Relaxed point defects in Ca2LaTaO6 (P21)

Each is one defect in a periodic cell, named by the atoms that it adds and removes. Nearby atoms may have rearranged, and its site needn't be the most stable one. Unless it was free, the lattice is the bulk crystal's, which may come from another functional.

La in place of one O atom (Ca16La9O47Ta8, charge -1), loosely relaxed in r2SCAN:
80
Lattice="-11.3345 0 -0.0029 -5.6454 5.8894 8.1713 5.6454 5.8894 -8.1713" pbc="T T T"
O -6.052 6.909 -6.363
O -0.198 6.933 -6.444
Ta -4.263 6.006 -6.316
Ta 1.471 5.941 -6.103
O -2.703 4.715 -5.726
O 3.063 4.861 -5.576
O 2.445 7.551 -5.529
La -4.237 3.364 -4.178
O -4.746 5.745 -4.155
O 0.74 5.671 -4.197
La -1.594 6.227 -4.175
La -7.035 6.252 -4.093
La 1.53 3.334 -4.024
O -0.78 8.589 -3.96
O -6.586 8.735 -3.976
O -3.091 1.964 -2.601
O -8.115 4.602 -2.599
O -2.388 4.605 -2.62
O -8.592 7.647 -2.6
O -3.07 7.781 -2.583
O -8.673 1.899 -2.446
Ta -1.495 8.871 -2.082
Ta -1.442 2.94 -1.993
Ta -7.05 3.006 -1.989
Ca 1.385 5.897 -2.019
Ta -7.082 8.824 -1.958
Ca -4.209 5.906 -1.93
O -5.342 9.914 -1.891
O -5.403 4.003 -1.728
O -6.034 1.344 -1.566
O 0.252 3.873 -1.595
O -0.634 7.03 -1.624
O -6.124 7.125 -1.562
O 0.233 9.785 -1.632
O -2.145 3.296 -0.202
O -7.661 3.4 -0.184
O -2.027 9.117 -0.203
Ca -4.34 2.642 -0.128
Ca -4.46 8.608 -0.107
O -6.91 9.264 -0.054
Ca -1.409 5.487 0.016
Ca -7.108 5.686 0.033
Ca -10.901 8.051 0.032
La -9.155 10.14 0.011
Ca -6.426 11.545 -0.025
Ca -9.823 2.752 0.062
Ca -1.24 11.464 0.134
O -3.668 0.317 0.191
O -9.409 6.261 0.159
O -3.542 6.338 0.233
O -5.117 4.2 1.439
O -10.862 4.182 1.573
O -10.941 9.951 1.635
O -11.699 6.814 1.712
O -5.928 6.859 1.677
O -4.996 10.061 1.689
Ca -1.449 2.953 1.943
Ca -7.006 2.984 1.952
Ta -9.933 5.884 2.011
Ta -4.259 5.882 1.977
Ca -1.572 8.828 2.044
Ca -6.944 8.858 2.091
O -8.886 1.77 2.445
O -8.313 4.82 2.421
O -2.672 4.794 2.584
O -8.87 7.504 2.573
O -3.259 7.464 2.767
O -4.936 5.579 3.927
O -10.494 5.692 3.931
La -9.935 3.243 4.048
La -7.19 6.243 4.013
La -12.822 6.17 4.143
La -4.11 3.26 4.177
O -12.188 8.592 4.218
O -6.377 8.572 4.266
O -8.106 4.565 5.459
O -13.861 4.637 5.751
Ca -9.79 5.942 6.125
Ca -4.406 6.109 6.095
O -6.397 7.028 6.532

La in place of one O atom (Ca16La9O47Ta8, charge -3), loosely relaxed in r2SCAN:
80
Lattice="-11.3345 0 -0.0029 -5.6454 5.8894 8.1713 5.6454 5.8894 -8.1713" pbc="T T T"
Ta -4.343 6.025 -6.384
O -6.182 6.822 -6.366
O -0.198 6.919 -6.413
Ta 1.447 5.881 -6.125
O -2.72 4.767 -5.786
O 3.044 4.818 -5.513
O 2.398 7.48 -5.454
La -4.201 3.409 -4.233
O 0.709 5.634 -4.177
O -4.742 5.854 -4.163
La -1.626 6.221 -4.235
La 1.435 3.314 -4.068
La -7.081 6.261 -4.072
O -0.674 8.505 -3.89
O -6.648 8.682 -3.932
O -2.433 4.652 -2.611
O -2.898 7.699 -2.628
O -8.624 1.871 -2.513
O -3.176 1.966 -2.546
O -8.143 4.578 -2.513
O -8.593 7.646 -2.538
Ta -7.019 3.013 -2.099
Ta -1.497 2.973 -2.032
Ca 1.36 5.925 -2.025
Ta -1.404 8.861 -1.986
O -5.137 9.604 -1.983
Ca -4.219 5.984 -1.925
Ta -7.036 8.873 -1.855
O -5.399 4.051 -1.82
O -6.001 1.319 -1.693
O 0.224 3.861 -1.668
O 0.209 9.945 -1.692
O -6.138 7.17 -1.377
O -0.465 7.179 -1.34
Ca -4.354 2.638 -0.265
O -7.458 3.091 -0.167
O -2.163 3.316 -0.223
O -2.153 9.248 -0.213
O -6.794 9.935 -0.176
Ca -7.073 0.467 0.045
Ca -1.399 5.54 0.041
Ca -4.427 8.651 -0.04
La -9.232 10.172 -0.045
Ca -1.273 11.509 0.009
Ca -9.732 3.054 0.059
Ca -7.076 5.598 0.056
O -3.606 0.337 0.226
O -9.396 5.654 0.159
O -3.508 6.39 0.232
Ca -10.298 7.782 0.395
O -5.143 4.273 1.273
O -5.92 6.914 1.645
O -10.95 4.003 1.709
O -10.892 9.906 1.718
O -11.742 6.706 1.77
O -4.932 9.948 1.822
Ca -1.528 2.89 1.942
Ca -7.018 8.897 1.868
Ta -4.278 5.9 1.964
Ca -1.538 8.81 1.95
Ca -6.887 3.047 2.087
Ta -9.968 5.707 2.104
O -8.795 1.727 2.323
O -8.926 7.464 2.439
O -8.243 4.745 2.499
O -2.735 4.757 2.576
O -3.246 7.463 2.745
O -4.995 5.591 3.87
La -9.925 3.18 4.024
O -10.516 5.63 4.037
La -7.261 6.286 4.021
La -12.813 6.17 4.09
O -12.147 8.619 4.154
O -6.549 8.666 4.172
La -4.039 3.256 4.255
O -8.053 4.547 5.472
O -13.88 4.63 5.705
Ca -4.432 6.157 6.056
Ca -9.871 5.786 6.222
O -6.43 7.06 6.403

La in place of one O atom (Ca16La9O47Ta8, charge +2, atomic moments summing to 0.5 μB), loosely relaxed in r2SCAN:
80
Lattice="-11.3345 0 -0.0029 -5.6454 5.8894 8.1713 5.6454 5.8894 -8.1713" pbc="T T T"
O -0.218 6.906 -6.412
Ta 1.457 5.909 -6.091
Ta -4.624 6.369 -5.976
O -2.797 4.817 -5.786
O 2.979 4.763 -5.553
O -3.264 7.716 -5.62
O 2.525 7.436 -5.406
La -4.202 3.34 -4.151
O 0.707 5.564 -4.231
La -1.571 6.21 -4.211
La 1.54 3.204 -4.133
O -4.829 5.678 -4.067
La -7.152 6.123 -3.912
O -0.729 8.6 -3.898
O -6.639 8.701 -3.868
O -2.376 4.584 -2.688
O -3.152 1.99 -2.567
O -8.167 4.495 -2.601
O -3.025 7.769 -2.546
O -8.73 7.684 -2.322
Ca 1.319 5.695 -2.082
Ta -7.03 2.922 -1.995
Ta -1.455 2.928 -1.997
Ta -1.454 8.828 -1.991
Ca -4.152 5.874 -1.901
Ta -7.052 8.807 -1.948
O -5.444 4.016 -1.753
O -6.045 1.272 -1.562
O 0.256 3.782 -1.601
O -0.529 7.078 -1.562
O -5.446 9.903 -1.635
O -6.107 7.146 -1.544
O 0.253 9.846 -1.487
Ca -10.145 7.856 -0.328
Ca -4.345 2.672 -0.17
O -7.579 3.266 -0.178
O -2.14 3.315 -0.22
O -2.134 9.2 -0.214
O -7.606 9.062 -0.067
Ca -6.978 5.573 0.049
Ca -4.321 8.507 -0.024
Ca -6.391 11.453 -0.009
Ca -1.451 11.494 0
Ca -1.324 5.543 0.09
O -9.312 5.812 0.137
O -3.675 0.38 0.216
Ca -9.813 3.113 0.174
O -3.48 6.276 0.218
La -9.339 10.496 0.158
O -11.297 1.388 0.91
O -5.149 4.23 1.399
O -11.425 7.028 1.465
O -5.115 10.094 1.505
O -11.222 10.555 1.638
O -11.018 4.285 1.732
O -5.832 6.92 1.656
Ca -1.445 2.888 1.934
Ca -1.4 8.846 1.933
Ca -6.964 2.982 2.004
Ta -9.916 5.902 2.031
Ta -4.216 5.857 1.951
Ca -6.988 8.869 2.065
O -8.344 4.754 2.493
O -8.83 7.499 2.512
O -2.675 4.728 2.606
O -3.126 7.442 2.655
O -4.883 5.598 3.913
O -10.493 5.734 3.962
La -7.172 6.223 4.007
La -9.893 3.337 4.149
La -12.842 6.164 4.145
La -4.093 3.248 4.204
O -12.118 8.56 4.188
O -6.41 8.561 4.231
O -8.086 4.538 5.505
O -14.26 7.687 5.609
O -13.899 4.587 5.851
Ca -4.455 6.164 5.992
Ca -9.779 5.956 6.149
O -6.477 6.95 6.394

La in place of one O atom (Ca16La9O47Ta8, charge +4, atomic moments summing to 0.5 μB), loosely relaxed in r2SCAN:
80
Lattice="-11.3345 0 -0.0029 -5.6454 5.8894 8.1713 5.6454 5.8894 -8.1713" pbc="T T T"
O -5.897 6.926 -6.621
O -0.263 6.918 -6.378
Ta -4.253 5.952 -6.299
Ta 1.406 5.964 -6.164
O 2.944 4.731 -5.681
O -2.625 4.841 -5.748
O -3.208 7.53 -5.649
O 2.502 7.482 -5.543
O -4.821 5.798 -4.292
O 0.822 5.671 -4.231
La -7.16 6.195 -4.207
La -1.475 6.284 -4.176
La 1.46 3.272 -4.106
La -4.056 3.55 -4.14
O -6.481 8.536 -3.981
O -0.893 8.77 -3.937
O -8.112 4.534 -2.785
O -2.375 4.702 -2.629
O -2.986 7.778 -2.582
O -8.578 7.681 -2.488
O -3.11 2.089 -2.368
Ta -7.094 3.002 -1.994
Ta -1.354 3.035 -2.031
Ca -9.862 5.881 -1.961
Ca -4.238 6.012 -2.011
Ta -7.097 8.918 -2.037
Ta -1.425 8.852 -1.999
O 0.326 3.961 -1.763
O -0.505 1.282 -1.69
O -5.538 4.158 -1.733
O 0.059 10.034 -1.564
O -0.385 7.28 -1.546
O -5.908 7.506 -1.34
O -6.086 1.458 -1.227
Ca -3.986 10.352 -0.737
O -7.873 3.447 -0.282
O -7.764 9.344 -0.268
Ca -4.212 2.73 -0.202
O -1.942 3.359 -0.228
Ca -9.979 8.677 -0.18
O -2.218 9.119 -0.185
Ca -10.028 2.663 -0.092
Ca -6.921 5.656 -0.14
Ca -1.246 11.579 -0.067
Ca -1.381 5.632 -0.045
O -9.251 0.409 0.1
Ca -7.033 11.569 0.134
O -3.537 0.461 0.199
O -3.63 5.998 0.174
O -9.112 6.437 0.197
Ca -4.33 8.077 0.468
O -5.17 10.139 1.296
O -5.281 4.083 1.407
O -10.814 4.205 1.472
O -10.796 10.091 1.557
O -11.605 6.813 1.651
O -5.931 6.818 1.658
Ta -9.903 5.888 1.83
Ca -1.375 2.935 1.912
Ca -7.155 2.983 1.857
Ta -4.356 5.628 1.948
Ca -7.137 8.801 1.877
Ca -12.677 8.819 1.956
O -2.749 4.625 2.46
O -3.258 7.445 2.499
O -8.453 4.772 2.648
O -9.085 7.334 2.984
O -4.827 5.552 3.895
La -13.134 6.139 3.893
La -9.843 3.16 3.992
La -4.176 3.116 4.115
La -7.082 6.152 4.113
O -6.553 8.615 4.14
O -11.837 8.275 4.339
La -10.312 6.498 5.344
O -13.974 4.474 5.385
O -14.25 7.712 5.52
O -8.316 4.684 5.621
O -11.348 4.461 6.063
Ca -15.564 5.915 6.157

La in place of one O atom (Ca16La9O47Ta8, charge -2, atomic moments summing to 0.9 μB), loosely relaxed in r2SCAN:
80
Lattice="-11.3345 0 -0.0029 -5.6454 5.8894 8.1713 5.6454 5.8894 -8.1713" pbc="T T T"
O -6.168 6.823 -6.396
O -0.203 6.906 -6.425
Ta -4.355 6.05 -6.31
Ta 1.445 5.885 -6.135
O -2.734 4.774 -5.767
O -3.131 7.595 -5.795
O 3.046 4.821 -5.528
O 2.41 7.479 -5.456
La -4.207 3.407 -4.226
O 0.729 5.649 -4.179
La -1.601 6.208 -4.219
La 1.436 3.321 -4.07
O -4.764 5.854 -4.15
La -7.103 6.248 -4.076
O -0.673 8.495 -3.886
O -6.622 8.689 -3.939
O -2.439 4.65 -2.6
O -2.889 7.689 -2.618
O -8.618 1.871 -2.523
O -3.165 1.966 -2.546
O -8.137 4.578 -2.515
O -8.575 7.654 -2.532
Ta -7.016 3.007 -2.1
Ta -1.491 2.976 -2.024
Ca 1.365 5.93 -2.014
Ta -1.406 8.855 -1.984
O -5.123 9.615 -1.99
Ca -4.229 5.988 -1.916
Ta -6.996 8.887 -1.905
O -5.405 4.055 -1.814
O -6.001 1.318 -1.682
O 0.223 3.874 -1.679
O 0.199 9.959 -1.707
O -6.165 7.189 -1.353
O -0.452 7.193 -1.326
Ca -4.348 2.645 -0.264
O -7.462 3.081 -0.172
O -2.153 3.315 -0.221
O -2.152 9.251 -0.218
O -6.831 9.906 -0.189
La -9.263 10.146 -0.083
Ca -7.1 0.449 0.035
Ca -9.737 3.062 0.035
Ca -1.416 5.549 0.032
Ca -4.423 8.644 -0.033
Ca -1.316 11.503 0.008
Ca -7.057 5.559 0.069
O -3.602 0.342 0.223
O -9.375 5.659 0.153
O -3.521 6.39 0.23
Ca -10.301 7.772 0.434
O -5.145 4.271 1.272
O -5.931 6.914 1.648
O -10.935 3.991 1.703
O -10.914 9.931 1.67
O -11.763 6.693 1.779
O -4.942 9.957 1.814
Ca -1.523 2.899 1.935
Ca -1.544 8.809 1.949
Ca -7.024 8.905 1.882
Ta -4.286 5.902 1.962
Ca -6.878 3.034 2.084
Ta -9.965 5.693 2.104
O -8.226 4.742 2.501
O -8.929 7.46 2.481
O -2.738 4.757 2.574
O -3.254 7.466 2.741
O -4.997 5.581 3.866
La -9.885 3.189 4.022
O -10.512 5.635 4.041
La -7.257 6.284 4.024
La -12.813 6.184 4.074
La -4.052 3.25 4.245
O -12.142 8.621 4.153
O -6.544 8.668 4.179
O -8.054 4.54 5.473
O -13.872 4.63 5.687
Ca -4.435 6.167 6.01
Ca -9.864 5.802 6.22
O -6.418 7.062 6.434

La in place of one Ca atom (Ca15La9O48Ta8, charge +1), loosely relaxed in r2SCAN:
80
Lattice="-11.3345 0 -0.0029 -5.6454 5.8894 8.1713 5.6454 5.8894 -8.1713" pbc="T T T"
O -5.906 6.91 -6.522
O -0.237 6.902 -6.521
Ta -4.269 5.89 -6.21
Ta 1.411 5.892 -6.208
O -2.654 4.802 -5.68
O 3.007 4.796 -5.639
O -3.232 7.511 -5.545
O 2.434 7.519 -5.54
O -4.871 5.633 -4.236
O 0.791 5.64 -4.234
La -4.15 3.262 -4.098
La 1.482 3.27 -4.059
La -7.173 6.208 -4.098
La -1.516 6.201 -4.113
O -6.486 8.605 -3.951
O -0.806 8.575 -3.94
O -2.456 4.558 -2.641
O -8.693 1.848 -2.522
O -3.03 1.857 -2.519
O -8.099 4.599 -2.54
O -8.678 7.742 -2.495
O -3.027 7.75 -2.505
Ta -7.084 2.898 -1.992
Ta -1.419 2.939 -1.967
Ca -4.217 5.885 -1.984
Ca 1.365 5.906 -1.987
Ta -1.415 8.838 -1.967
Ta -7.087 8.872 -1.988
O 0.229 3.95 -1.661
O 0.244 9.833 -1.664
O -5.429 9.851 -1.671
O -5.498 4.004 -1.576
O -6.124 7.153 -1.558
O -6.136 1.25 -1.515
O -0.494 1.256 -1.502
O -0.513 7.143 -1.501
O -7.77 3.249 -0.179
O -2.104 3.327 -0.194
O -7.738 9.18 -0.191
O -2.097 9.227 -0.193
Ca -4.306 8.547 -0.073
Ca -10.003 2.632 -0.047
Ca -4.313 2.648 -0.043
La -7.021 5.589 0.024
Ca -9.971 8.547 -0.046
Ca -1.356 5.593 0.051
Ca -7.013 11.486 0.067
Ca -1.335 11.486 0.061
O -9.235 0.363 0.18
O -3.546 0.382 0.192
O -9.289 6.255 0.165
O -3.587 6.266 0.189
O -10.844 4.202 1.517
O -5.226 4.253 1.464
O -10.843 10.092 1.504
O -5.159 10.096 1.495
O -11.585 6.896 1.671
O -5.876 6.933 1.666
Ca -7.074 2.911 1.986
Ca -1.413 2.934 1.952
Ta -9.944 5.892 1.985
Ta -4.212 5.903 1.993
Ca -1.408 8.848 1.957
Ca -7.056 8.864 1.967
O -8.266 4.84 2.412
O -2.647 4.788 2.501
O -8.879 7.528 2.579
O -3.191 7.508 2.64
O -4.852 5.637 3.934
O -10.484 5.652 3.933
La -9.826 3.239 4.107
La -4.163 3.245 4.12
La -12.81 6.206 4.055
La -7.159 6.208 4.057
O -12.119 8.602 4.244
O -6.456 8.585 4.229
O -13.761 4.581 5.548
O -8.096 4.562 5.516
Ca -15.582 5.891 6.206
Ca -9.876 5.884 6.221

La in place of one Ta atom (Ca16La9O48Ta7, charge -2), loosely relaxed in r2SCAN:
80
Lattice="-11.3345 0 -0.0029 -5.6454 5.8894 8.1713 5.6454 5.8894 -8.1713" pbc="T T T"
O -0.318 6.865 -6.561
O -6.365 6.774 -6.467
La -4.259 5.863 -6.358
Ta 1.329 5.897 -6.213
O 2.924 4.763 -5.709
O 2.3 7.573 -5.619
O -2.501 4.656 -5.36
O -3.06 7.629 -5.309
O 0.793 5.675 -4.245
La -7.191 6.201 -4.219
La -4.189 3.308 -4.149
La 1.496 3.284 -4.128
O -5.027 5.591 -4.017
La -1.543 6.219 -4.043
O -6.495 8.588 -3.907
O -0.769 8.666 -3.886
O -8.123 4.589 -2.652
O -8.722 1.939 -2.573
O -3 1.854 -2.519
O -2.426 4.632 -2.462
O -8.707 7.769 -2.473
O -3.026 7.785 -2.387
Ta -1.421 2.947 -1.981
Ta -7.065 2.982 -2.028
Ca -9.909 5.904 -2.005
Ta -7.087 8.835 -1.954
Ca -4.31 5.89 -1.93
Ta -1.393 8.885 -1.949
O -6.181 1.242 -1.671
O 0.199 4.033 -1.664
O -5.399 3.908 -1.645
O -5.468 9.898 -1.624
O 0.233 9.908 -1.574
O -0.45 1.306 -1.467
O -0.447 7.201 -1.478
O -6.148 7.208 -1.375
Ca -9.881 2.729 -0.235
O -2.092 3.283 -0.17
O -7.693 3.368 -0.225
O -7.806 9.254 -0.189
O -2.117 9.258 -0.182
O -8.961 0.633 -0.118
Ca -1.386 5.563 -0.089
Ca -9.978 8.451 -0.096
Ca -4.309 8.545 -0.088
Ca -6.944 11.501 -0.12
Ca -4.295 2.66 -0.023
Ca -1.526 11.561 -0.039
O -3.697 0.375 0.138
Ca -7.028 5.585 0.129
O -9.27 6.178 0.164
O -3.552 6.274 0.204
O -5.195 4.23 1.463
O -5.178 10.054 1.507
O -10.727 4.05 1.562
O -11.648 6.707 1.656
O -5.894 6.899 1.692
O -10.725 9.585 1.661
Ca -7.084 8.844 1.943
Ca -1.403 8.784 1.918
Ca -7.066 2.923 1.951
Ca -1.395 2.946 1.953
Ta -9.933 5.828 1.962
Ta -4.242 5.889 1.97
O -8.263 4.791 2.487
O -2.681 4.766 2.543
O -8.854 7.414 2.602
O -3.211 7.492 2.629
O -10.52 5.619 3.926
O -4.862 5.639 3.932
La -7.16 6.207 4.028
La -9.797 3.239 4.122
La -4.131 3.288 4.114
La -12.822 6.226 4.05
O -12.165 8.607 4.185
O -6.436 8.564 4.258
O -13.752 4.59 5.537
O -8.086 4.619 5.577
Ca -9.92 5.922 6.142
Ca -15.557 5.936 6.177

La in place of one Ta atom (Ca16La9O48Ta7, charge -1, atomic moments summing to 0.9 μB), loosely relaxed in r2SCAN:
80
Lattice="-11.3345 0 -0.0029 -5.6454 5.8894 8.1713 5.6454 5.8894 -8.1713" pbc="T T T"
O -6.319 6.757 -6.497
O -0.325 6.862 -6.52
La -4.245 5.8 -6.4
Ta 1.331 5.891 -6.203
O 2.923 4.76 -5.703
O 2.324 7.556 -5.607
O -2.512 4.645 -5.368
O -3.109 7.591 -5.37
O 0.789 5.659 -4.24
La -7.198 6.204 -4.234
La -4.163 3.273 -4.101
La 1.489 3.271 -4.109
O -4.988 5.588 -4.09
La -1.536 6.208 -4.052
O -6.49 8.585 -3.906
O -0.8 8.67 -3.893
O -8.122 4.581 -2.673
O -2.988 1.84 -2.497
O -8.722 1.917 -2.521
O -2.434 4.62 -2.476
O -8.715 7.77 -2.475
O -3.04 7.795 -2.398
Ta -1.414 2.949 -1.979
Ta -7.06 2.985 -2.023
Ca -9.902 5.901 -2.011
Ta -7.101 8.838 -1.957
Ca -4.301 5.904 -1.944
Ta -1.402 8.885 -1.946
O -5.393 3.925 -1.673
O 0.203 4.039 -1.673
O -6.183 1.25 -1.636
O -5.488 9.912 -1.617
O 0.222 9.916 -1.553
O -0.426 1.314 -1.462
O -0.448 7.202 -1.488
O -6.147 7.217 -1.382
Ca -9.905 2.794 -0.205
O -2.079 3.282 -0.169
O -7.693 3.389 -0.227
O -7.833 9.272 -0.191
O -2.117 9.256 -0.176
O -8.924 0.701 -0.077
Ca -1.377 5.569 -0.068
Ca -9.99 8.423 -0.123
Ca -4.313 8.545 -0.098
Ca -6.852 11.462 -0.088
Ca -1.557 11.582 -0.076
Ca -4.284 2.674 -0.027
O -3.726 0.383 0.142
Ca -7.019 5.597 0.122
O -9.261 6.183 0.166
O -3.559 6.267 0.197
O -5.192 4.22 1.485
O -5.191 10.066 1.484
O -10.761 4.087 1.554
O -11.624 6.761 1.642
O -5.892 6.892 1.696
O -10.709 9.586 1.697
Ca -7.074 2.921 1.94
Ca -7.083 8.83 1.941
Ca -1.432 8.787 1.931
Ca -1.391 2.934 1.953
Ta -9.93 5.845 1.966
Ta -4.237 5.887 1.967
O -8.282 4.779 2.495
O -2.671 4.765 2.53
O -8.848 7.417 2.618
O -3.21 7.49 2.64
O -10.528 5.621 3.925
O -4.849 5.64 3.943
La -7.153 6.198 4.03
La -9.804 3.246 4.108
La -4.143 3.28 4.097
La -12.824 6.212 4.054
O -12.163 8.593 4.193
O -6.439 8.562 4.257
O -13.771 4.586 5.532
O -8.09 4.627 5.591
Ca -9.926 5.926 6.138
Ca -15.571 5.925 6.172

Ta in place of one O atom (Ca16La8O47Ta9, charge +1), loosely relaxed in r2SCAN:
80
Lattice="-11.3345 0 -0.0029 -5.6454 5.8894 8.1713 5.6454 5.8894 -8.1713" pbc="T T T"
O -0.266 6.894 -6.464
O -6.147 6.957 -6.392
Ta 1.397 5.884 -6.198
Ta -4.382 6.211 -6.161
O -2.817 4.752 -5.786
O 2.937 4.731 -5.642
O 2.418 7.45 -5.438
O 0.677 5.527 -4.279
La -7.129 6.152 -4.159
La -1.546 6.235 -4.174
La 1.486 3.184 -4.11
La -4.189 3.388 -4.122
O -4.749 5.944 -4.116
O -6.578 8.625 -3.88
O -0.704 8.655 -3.869
O -8.127 4.505 -2.691
O -2.39 4.644 -2.642
O -8.627 1.821 -2.515
O -3.125 1.974 -2.533
O -2.984 7.817 -2.487
O -8.694 7.664 -2.389
Ca 1.378 5.712 -2.151
Ta -7.023 2.945 -2.048
Ta -1.44 2.939 -2.008
Ta -7.074 8.841 -1.967
Ta -1.405 8.861 -1.952
Ca -4.203 5.952 -1.911
O -5.406 4.034 -1.82
O -5.487 9.939 -1.652
O -6.059 1.283 -1.573
O 0.27 3.825 -1.638
O -0.498 7.07 -1.621
O -6.102 7.259 -1.353
O 0.355 9.806 -1.24
Ca -10.031 7.823 -0.413
Ca -4.333 2.665 -0.218
O -7.52 3.293 -0.202
O -2.117 3.337 -0.228
O -2.112 9.218 -0.193
O -7.864 9.334 -0.188
Ca -4.32 8.573 -0.088
Ca -1.345 5.572 -0.026
Ca -6.774 11.509 -0.033
Ca -9.733 3.153 0.111
Ca -6.951 5.564 0.062
O -9.282 5.738 0.119
Ca -1.331 11.536 0.059
O -3.59 0.421 0.201
O -3.497 6.333 0.223
Ta -9.658 10.267 0.499
O -5.108 4.247 1.373
O -11.45 6.927 1.433
O -5.204 10.115 1.407
O -10.935 4.176 1.738
O -5.872 6.919 1.696
Ca -1.514 2.971 1.936
Ca -1.426 8.754 1.926
Ca -7.058 8.858 1.937
O -11.026 10.183 1.905
Ca -6.912 3.013 1.999
Ta -9.909 5.871 2.019
Ta -4.227 5.898 1.965
O -8.838 1.881 2.413
O -8.288 4.775 2.496
O -8.867 7.49 2.495
O -2.678 4.78 2.587
O -3.157 7.462 2.682
O -4.882 5.62 3.938
O -10.474 5.673 3.944
La -7.146 6.237 4.029
La -9.859 3.267 4.073
La -12.823 6.161 4.136
La -4.063 3.267 4.157
O -12.093 8.531 4.18
O -6.502 8.622 4.187
O -8.028 4.57 5.542
O -13.854 4.572 5.595
Ca -9.81 5.916 6.184
Ca -4.331 6.034 6.185
O -6.351 7.033 6.454

Ta in place of one O atom (Ca16La8O47Ta9, charge +3), loosely relaxed in r2SCAN:
80
Lattice="-11.3345 0 -0.0029 -5.6454 5.8894 8.1713 5.6454 5.8894 -8.1713" pbc="T T T"
O -5.573 4.612 -6.369
O -0.214 6.911 -6.416
Ta 1.427 5.854 -6.201
O -2.824 4.837 -5.972
Ta -4.413 6.309 -6.016
O 2.907 4.679 -5.58
O -3.095 7.687 -5.559
O 2.57 7.374 -5.476
O 0.747 5.566 -4.255
O -4.863 5.851 -4.15
La -1.458 6.207 -4.175
La 1.48 3.157 -4.1
La -4.219 3.299 -4.112
La -7.26 6.042 -3.996
O -6.537 8.533 -3.888
O -0.67 8.646 -3.792
O -2.454 4.617 -2.732
O -8.191 4.473 -2.592
O -3.151 1.972 -2.526
O -3.028 7.812 -2.474
O -8.725 7.649 -2.414
Ca 1.325 5.704 -2.098
Ta -7.047 2.893 -1.979
Ta -1.463 2.956 -2.03
Ta -7.093 8.833 -2.019
Ca -4.227 5.919 -1.93
Ta -1.509 8.797 -1.936
O -5.479 4.049 -1.754
O 0.23 3.844 -1.662
O -5.536 9.936 -1.629
O -6.049 1.279 -1.51
O -0.494 7.123 -1.53
O -6.156 7.24 -1.374
O 0.43 9.973 -0.978
Ca -9.974 7.795 -0.382
Ca -4.325 2.669 -0.197
O -7.611 3.216 -0.155
O -2.111 3.336 -0.245
O -2.135 9.233 -0.181
O -7.969 9.32 -0.17
Ca -4.358 8.537 -0.063
Ca -6.94 5.508 0.028
Ca -6.72 11.49 0.006
Ca -1.365 11.562 -0.043
Ca -9.867 3.131 0.107
Ca -1.362 5.574 0.111
O -9.268 5.748 0.148
O -3.571 0.401 0.202
O -3.527 6.309 0.182
Ta -9.642 10.289 0.51
O -11.29 1.409 1.145
O -5.095 4.2 1.423
O -5.221 10.126 1.408
O -11.425 6.973 1.498
O -5.868 6.901 1.66
O -10.942 4.225 1.791
Ca -1.447 2.922 1.915
Ta -4.223 5.885 1.937
Ca -7.043 8.824 1.921
Ca -1.41 8.807 1.923
Ca -6.927 3.015 2.026
Ta -9.887 5.89 2.034
O -2.614 4.784 2.477
O -8.839 7.499 2.525
O -8.309 4.753 2.558
O -3.152 7.458 2.643
O -4.848 5.586 3.903
La -4.041 3.216 4.03
O -10.464 5.711 3.978
La -7.119 6.24 4.03
La -9.858 3.347 4.087
La -12.817 6.169 4.063
O -12.103 8.567 4.21
O -6.519 8.658 4.151
O -13.855 4.507 5.49
O -7.994 4.589 5.593
O -14.258 7.663 5.637
Ca -4.302 6.002 6.069
Ca -9.826 5.921 6.196
O -6.324 7.045 6.36

Ta in place of one O atom (Ca16La8O47Ta9, charge +5), loosely relaxed in r2SCAN:
80
Lattice="-11.3345 0 -0.0029 -5.6454 5.8894 8.1713 5.6454 5.8894 -8.1713" pbc="T T T"
Ta -4.352 5.749 -6.332
O -0.254 6.75 -6.348
Ta 1.474 5.853 -6.171
O -2.629 4.972 -5.684
O 3.051 4.795 -5.582
O 2.495 7.453 -5.489
O -4.809 5.874 -4.359
La 1.467 3.269 -4.061
O 0.898 5.634 -4.134
La -1.346 6.173 -4.073
La -4.185 3.432 -3.985
La -7.209 6.187 -3.994
O -6.588 8.574 -3.926
O -0.737 8.581 -3.939
O -2.451 4.612 -2.605
O -2.958 7.721 -2.618
O -3.134 1.963 -2.461
O -8.13 4.547 -2.53
O -8.683 1.806 -2.431
O -8.725 7.705 -2.298
Ta -7.049 2.941 -2.041
Ta -1.475 2.995 -2.031
Ca -4.19 5.981 -1.993
Ta -1.412 8.811 -1.98
Ca -9.942 5.808 -1.869
Ta -7.104 8.843 -1.903
O 0.266 3.836 -1.696
O -5.47 4.078 -1.736
O -6.057 7.211 -1.582
O 0.205 9.834 -1.63
O -5.47 9.904 -1.644
O -0.48 7.139 -1.475
O -6.121 1.403 -1.288
Ca -10.258 2.03 -0.573
Ca -4.242 2.682 -0.216
O -2.009 3.286 -0.206
Ca -9.98 8.529 -0.182
O -2.126 9.215 -0.226
O -7.759 3.462 -0.072
Ca -6.726 5.648 -0.096
O -7.756 9.185 -0.136
Ca -1.444 11.471 -0.126
Ca -4.317 8.601 -0.02
O -9.168 0.198 0.13
Ca -1.461 5.601 0.082
Ca -6.957 11.466 0.128
O -3.596 0.376 0.214
O -3.641 6.34 0.17
O -9.169 5.876 0.446
Ta -9.203 3.94 1.107
O -11.469 1.025 1.325
O -5.094 4.214 1.355
O -11.598 7.047 1.548
O -10.813 9.992 1.548
O -10.969 4.341 1.626
O -5.089 10.03 1.62
O -5.966 6.821 1.78
Ca -1.423 2.854 1.936
Ca -1.493 8.885 1.942
Ca -6.656 2.839 2.008
Ta -4.245 5.879 1.952
Ca -7.038 8.881 1.983
O -8.97 2.405 2.2
Ta -10.071 6.311 2.25
O -2.594 4.813 2.402
O -3.199 7.485 2.656
O -8.863 7.645 2.676
O -4.767 5.544 3.928
O -10.565 5.733 3.984
La -4.06 3.144 4.145
La -13.008 6.166 4.067
La -6.985 6.22 4.172
O -6.524 8.626 4.203
La -9.972 3.215 4.331
O -12.12 8.548 4.279
O -13.775 4.507 5.521
O -8.129 4.567 5.493
Ca -15.521 5.687 6.147
Ca -9.938 5.95 6.241
O -6.226 7.024 6.391
